Relaxed structures: Fm-3m CaO(100) on P63/mmc Al5C3N(0001)

5 cells of CaO(100) on 6 of Al5C3N(0001), with [011] along [11-20]; the film is strained by +1.9% and −2.0% in the plane and +0.2% along its normal. The learned potential PET-MAD placed the film on the substrate, for up to three pairs of terminations. DFT then relaxed up to 6 Å on each side of the interface, with the rest of the substrate held and the rest of the film rigid, and the same atoms of each slab alone.

The interface (60 Al, 36 C, 40 Ca, 12 N and 40 O atoms), relaxed in r2SCAN+rVV10:
188
Lattice="3.3223 0 0 0 17.263 0 0 0 51.84" pbc="T T F"
Al 3.322 -0.001 6.783
Al 1.661 2.876 6.783
Al 3.322 5.753 6.783
Al 1.661 8.631 6.783
Al 3.322 11.508 6.783
Al 1.661 14.385 6.783
C 3.322 1.917 7.027
C 1.661 4.794 7.027
C 3.322 7.671 7.027
C 1.661 10.549 7.027
C 3.322 13.426 7.027
C 1.661 16.303 7.027
Al 0.003 1.916 8.968
Al 1.665 4.793 8.968
Al 0.003 7.67 8.968
Al 1.665 10.547 8.968
Al 0.003 13.424 8.968
Al 1.665 16.302 8.968
C 1.662 2.875 9.975
C 0.001 5.753 9.975
C 1.662 8.63 9.975
C 0.001 11.507 9.975
C 1.662 14.384 9.975
C 0.001 17.261 9.975
Al 1.661 0.958 10.96
Al 0 3.835 10.96
Al 1.661 6.712 10.96
Al 0 9.589 10.96
Al 1.661 12.466 10.96
Al 0 15.344 10.96
C 1.661 0.959 12.873
C 0 3.836 12.873
C 1.661 6.713 12.873
C 0 9.591 12.873
C 1.661 12.468 12.873
C 0 15.345 12.873
Al 0 0 13.165
Al 1.661 2.877 13.165
Al 0 5.754 13.165
Al 1.661 8.632 13.165
Al 0 11.509 13.165
Al 1.661 14.386 13.165
N 0 0 15.156
Al 1.661 0.959 15.156
N 1.661 2.877 15.156
Al 0 3.836 15.156
N 0 5.754 15.156
Al 1.661 6.713 15.156
N 1.661 8.632 15.156
Al 0 9.591 15.156
N 0 11.509 15.156
Al 1.661 12.468 15.156
N 1.661 14.386 15.156
Al 0 15.345 15.156
Al 0 0 17.146
Al 1.661 2.877 17.146
Al 0 5.754 17.146
Al 1.661 8.632 17.146
Al 0 11.509 17.146
Al 1.661 14.386 17.146
C 1.661 0.959 17.438
C 0 3.836 17.438
C 1.661 6.713 17.438
C 0 9.591 17.438
C 1.661 12.468 17.438
C 0 15.345 17.438
Al 1.661 0.959 19.354
Al 0 3.836 19.354
Al 1.661 6.713 19.354
Al 0 9.591 19.354
Al 1.661 12.468 19.354
Al 0 15.345 19.354
C 0 0 20.345
C 1.661 2.877 20.345
C 0 5.754 20.345
C 1.661 8.632 20.345
C 0 11.509 20.345
C 1.661 14.386 20.345
Al 0.001 1.91 21.27
Al 1.661 4.85 21.332
Al 0.001 13.419 21.334
Al 1.661 16.234 21.313
Al 0.001 7.728 21.353
Al 1.661 10.548 21.448
C 0.002 1.922 23.173
C 0.003 7.716 23.245
C 0.003 13.457 23.213
C 1.661 16.272 23.216
C 1.661 4.817 23.26
Al 1.663 2.878 23.419
C 1.662 10.556 23.433
Al 0 17.246 23.421
Al 0 5.857 23.598
Al 0.001 11.626 23.723
Al 1.665 14.302 23.666
Al 1.665 8.559 23.774
Al 1.661 16.383 25.243
Al 0.003 1.902 25.258
Al 1.66 4.697 25.286
N 0 0.033 25.462
N 1.664 2.803 25.545
Al 1.663 10.572 25.485
N 3.322 5.633 25.65
N 1.668 14.534 25.718
N 0.001 11.63 25.794
N 1.667 8.585 25.858
Al 0.007 13.628 26.148
Al 0.007 7.515 26.179
O 0.013 7.181 28.041
O 0.013 13.793 28.031
Ca 1.682 1.853 28.269
Ca 1.689 5.2 28.257
Ca 1.679 12.041 28.304
Ca 1.687 15.721 28.261
Ca 1.676 8.855 28.375
O 0.026 0.092 28.486
O 0.024 3.585 28.464
O 0.017 10.44 28.572
O 1.683 5.356 30.644
Ca 0.023 0.124 30.712
O 1.684 1.845 30.738
Ca 0.023 3.547 30.711
Ca 0.021 7.023 30.704
O 1.681 8.705 30.748
O 1.681 12.22 30.701
Ca 0.021 13.91 30.683
O 1.683 15.574 30.657
Ca 0.02 10.47 30.778
O 0.021 0.109 33.102
Ca 1.682 1.835 33.102
O 0.021 3.561 33.102
Ca 1.682 5.288 33.102
O 0.021 7.014 33.102
Ca 1.682 8.74 33.102
O 0.021 10.466 33.102
Ca 1.682 12.193 33.102
O 0.021 13.919 33.102
Ca 1.682 15.645 33.102
Ca 0.021 0.109 35.504
O 1.682 1.835 35.504
Ca 0.021 3.561 35.504
O 1.682 5.288 35.504
Ca 0.021 7.014 35.504
O 1.682 8.74 35.504
Ca 0.021 10.466 35.504
O 1.682 12.193 35.504
Ca 0.021 13.919 35.504
O 1.682 15.645 35.504
O 0.021 0.109 37.906
Ca 1.682 1.835 37.906
O 0.021 3.561 37.906
Ca 1.682 5.288 37.906
O 0.021 7.014 37.906
Ca 1.682 8.74 37.906
O 0.021 10.466 37.906
Ca 1.682 12.193 37.906
O 0.021 13.919 37.906
Ca 1.682 15.645 37.906
Ca 0.021 0.109 40.308
O 1.682 1.835 40.308
Ca 0.021 3.561 40.308
O 1.682 5.288 40.308
Ca 0.021 7.014 40.308
O 1.682 8.74 40.308
Ca 0.021 10.466 40.308
O 1.682 12.193 40.308
Ca 0.021 13.919 40.308
O 1.682 15.645 40.308
O 0.02 0.108 42.688
Ca 1.684 1.834 42.699
O 0.02 3.561 42.688
Ca 1.684 5.287 42.699
O 0.02 7.013 42.688
Ca 1.684 8.739 42.699
O 0.02 10.466 42.688
Ca 1.684 12.192 42.699
O 0.02 13.919 42.688
Ca 1.684 15.645 42.699
O 1.682 1.832 45.033
O 1.682 5.284 45.033
O 1.682 8.737 45.033
O 1.682 12.19 45.033
O 1.682 15.642 45.033
Ca 0.022 0.106 45.064
Ca 0.022 3.558 45.064
Ca 0.022 7.011 45.064
Ca 0.022 10.464 45.064
Ca 0.022 13.916 45.064

The strained slab of Fm-3m CaO(100) alone (40 Ca and 40 O atoms), relaxed in r2SCAN+rVV10:
80
Lattice="3.3223 0 0 0 17.263 0 0 0 30.24" pbc="T T F"
O 0.025 0.114 6.792
Ca 1.686 1.841 6.771
O 0.025 3.567 6.792
Ca 1.686 5.293 6.771
O 0.025 7.019 6.792
Ca 1.686 8.746 6.771
O 0.025 10.472 6.792
Ca 1.686 12.198 6.771
O 0.025 13.924 6.792
Ca 1.686 15.651 6.771
Ca 0.025 0.115 9.13
O 1.686 1.841 9.12
Ca 0.025 3.567 9.13
O 1.686 5.293 9.12
Ca 0.025 7.02 9.13
O 1.686 8.746 9.12
Ca 0.025 10.472 9.13
O 1.686 12.199 9.12
Ca 0.025 13.925 9.13
O 1.686 15.651 9.12
O 0.025 0.115 11.517
Ca 1.686 1.842 11.517
O 0.025 3.568 11.517
Ca 1.686 5.294 11.517
O 0.025 7.02 11.517
Ca 1.686 8.747 11.517
O 0.025 10.473 11.517
Ca 1.686 12.199 11.517
O 0.025 13.926 11.517
Ca 1.686 15.652 11.517
Ca 0.025 0.115 13.919
O 1.686 1.842 13.919
Ca 0.025 3.568 13.919
O 1.686 5.294 13.919
Ca 0.025 7.02 13.919
O 1.686 8.747 13.919
Ca 0.025 10.473 13.919
O 1.686 12.199 13.919
Ca 0.025 13.926 13.919
O 1.686 15.652 13.919
O 0.025 0.115 16.322
Ca 1.686 1.842 16.322
O 0.025 3.568 16.322
Ca 1.686 5.294 16.322
O 0.025 7.02 16.322
Ca 1.686 8.747 16.322
O 0.025 10.473 16.322
Ca 1.686 12.199 16.322
O 0.025 13.926 16.322
Ca 1.686 15.652 16.322
Ca 0.025 0.115 18.724
O 1.686 1.842 18.724
Ca 0.025 3.568 18.724
O 1.686 5.294 18.724
Ca 0.025 7.02 18.724
O 1.686 8.747 18.724
Ca 0.025 10.473 18.724
O 1.686 12.199 18.724
Ca 0.025 13.926 18.724
O 1.686 15.652 18.724
O 0.024 0.115 21.104
Ca 1.687 1.841 21.114
O 0.024 3.567 21.104
Ca 1.687 5.293 21.114
O 0.024 7.02 21.104
Ca 1.687 8.746 21.114
O 0.024 10.473 21.104
Ca 1.687 12.198 21.114
O 0.024 13.925 21.104
Ca 1.687 15.651 21.114
O 1.685 1.838 23.449
O 1.685 5.291 23.449
O 1.685 8.743 23.449
O 1.685 12.196 23.449
O 1.685 15.649 23.449
Ca 0.026 0.112 23.48
Ca 0.026 3.565 23.48
Ca 0.026 7.018 23.48
Ca 0.026 10.47 23.48
Ca 0.026 13.923 23.48

The interface (60 Al, 36 C, 40 Ca, 12 N and 40 O atoms), relaxed in r2SCAN+rVV10:
188
Lattice="3.3223 0 0 0 17.263 0 0 0 51.2" pbc="T T F"
N 1.663 2.874 6.524
N 0.002 5.751 6.524
N 1.663 8.628 6.524
N 0.002 11.505 6.524
N 1.663 14.383 6.524
N 0.002 17.26 6.524
Al 1.663 0.956 6.663
Al 0.002 3.833 6.663
Al 1.663 6.71 6.663
Al 0.002 9.587 6.663
Al 1.663 12.464 6.663
Al 0.002 15.342 6.663
Al 1.662 2.873 8.554
Al 0.001 5.75 8.554
Al 1.662 8.628 8.554
Al 0.001 11.505 8.554
Al 1.662 14.382 8.554
Al 0.001 17.259 8.554
C 1.663 0.955 8.874
C 0.002 3.833 8.874
C 1.663 6.71 8.874
C 0.002 9.587 8.874
C 1.663 12.464 8.874
C 0.002 15.341 8.874
Al 1.661 0.959 10.786
Al 0 3.836 10.786
Al 1.661 6.714 10.786
Al 0 9.591 10.786
Al 1.661 12.468 10.786
Al 0 15.345 10.786
C 0 0 11.776
C 1.661 2.877 11.776
C 0 5.754 11.776
C 1.661 8.632 11.776
C 0 11.509 11.776
C 1.661 14.386 11.776
Al 0 1.918 12.767
Al 1.661 4.795 12.767
Al 0 7.672 12.767
Al 1.661 10.55 12.767
Al 0 13.427 12.767
Al 1.661 16.304 12.767
C 0 1.918 14.683
C 1.661 4.795 14.683
C 0 7.672 14.683
C 1.661 10.55 14.683
C 0 13.427 14.683
C 1.661 16.304 14.683
Al 0 0 14.975
Al 1.661 2.877 14.975
Al 0 5.754 14.975
Al 1.661 8.632 14.975
Al 0 11.509 14.975
Al 1.661 14.386 14.975
N 0 0 16.965
Al 0 1.918 16.965
N 1.661 2.877 16.965
Al 1.661 4.795 16.965
N 0 5.754 16.965
Al 0 7.672 16.965
N 1.661 8.632 16.965
Al 1.661 10.55 16.965
N 0 11.509 16.965
Al 0 13.427 16.965
N 1.661 14.386 16.965
Al 1.661 16.304 16.965
Al 0 0 18.955
Al 1.661 2.877 18.955
Al 0 5.754 18.955
Al 1.661 8.632 18.955
Al 0 11.509 18.955
Al 1.661 14.386 18.955
C 0 1.918 19.247
C 1.661 4.795 19.247
C 0 7.672 19.247
C 1.661 10.55 19.247
C 0 13.427 19.247
C 1.661 16.304 19.247
Al 0 1.913 21.118
Al 1.661 4.835 21.146
Al 0 7.715 21.165
Al 1.661 10.561 21.221
Al 0 13.4 21.179
Al 1.661 16.254 21.16
C 1.661 2.892 22.078
C 0 17.26 22.109
C 0 5.765 22.157
C 1.661 8.64 22.187
C 3.322 11.511 22.243
C 1.66 14.382 22.169
Al 1.661 0.956 23.003
Al 3.321 3.804 23.044
Al 1.661 6.788 23.131
Al 1.661 12.544 23.242
Al 3.321 15.255 23.233
Al 3.321 9.53 23.314
C 1.662 0.986 24.9
Al 0 0.064 25.017
C 3.321 3.782 24.976
Al 0.001 5.686 25.025
Al 1.66 2.862 25.092
C 1.662 6.647 25.052
C 1.661 12.568 25.195
C 3.319 15.427 25.157
C 3.319 9.54 25.281
Al 0 11.508 25.279
Al 1.658 14.555 25.737
Al 1.658 8.488 25.759
O 1.654 8.12 27.686
O 1.655 14.762 27.694
Ca 3.31 6.195 27.922
Ca 3.314 13.04 27.945
Ca 3.312 16.64 27.919
Ca 3.313 2.807 27.98
Ca 3.315 9.803 27.976
O 1.65 1.055 28.128
O 1.651 4.543 28.111
O 1.653 11.414 28.185
O 3.313 6.317 30.296
Ca 1.652 7.998 30.342
O 3.313 13.183 30.347
Ca 1.652 14.864 30.333
O 3.313 16.538 30.309
Ca 1.652 1.072 30.362
O 3.313 2.805 30.385
Ca 1.651 4.521 30.362
O 3.313 9.67 30.378
Ca 1.653 11.429 30.4
O 1.652 1.071 32.744
Ca 3.313 2.798 32.744
O 1.652 4.524 32.744
Ca 3.313 6.25 32.744
O 1.652 7.976 32.744
Ca 3.313 9.703 32.744
O 1.652 11.429 32.744
Ca 3.313 13.155 32.744
O 1.652 14.882 32.744
Ca 3.313 16.608 32.744
Ca 1.652 1.071 35.146
O 3.313 2.798 35.146
Ca 1.652 4.524 35.146
O 3.313 6.25 35.146
Ca 1.652 7.976 35.146
O 3.313 9.703 35.146
Ca 1.652 11.429 35.146
O 3.313 13.155 35.146
Ca 1.652 14.882 35.146
O 3.313 16.608 35.146
O 1.652 1.071 37.548
Ca 3.313 2.798 37.548
O 1.652 4.524 37.548
Ca 3.313 6.25 37.548
O 1.652 7.976 37.548
Ca 3.313 9.703 37.548
O 1.652 11.429 37.548
Ca 3.313 13.155 37.548
O 1.652 14.882 37.548
Ca 3.313 16.608 37.548
Ca 1.652 1.071 39.95
O 3.313 2.798 39.95
Ca 1.652 4.524 39.95
O 3.313 6.25 39.95
Ca 1.652 7.976 39.95
O 3.313 9.703 39.95
Ca 1.652 11.429 39.95
O 3.313 13.155 39.95
Ca 1.652 14.882 39.95
O 3.313 16.608 39.95
O 1.651 1.071 42.331
Ca 3.314 2.797 42.341
O 1.651 4.523 42.331
Ca 3.314 6.249 42.341
O 1.651 7.976 42.331
Ca 3.314 9.702 42.341
O 1.651 11.428 42.331
Ca 3.314 13.155 42.341
O 1.651 14.881 42.331
Ca 3.314 16.607 42.341
Ca 1.653 1.068 44.706
O 3.312 2.794 44.675
Ca 1.653 4.521 44.706
O 3.312 6.247 44.675
Ca 1.653 7.973 44.706
O 3.312 9.7 44.675
Ca 1.653 11.426 44.706
O 3.312 13.152 44.675
Ca 1.653 14.879 44.706
O 3.312 16.605 44.675
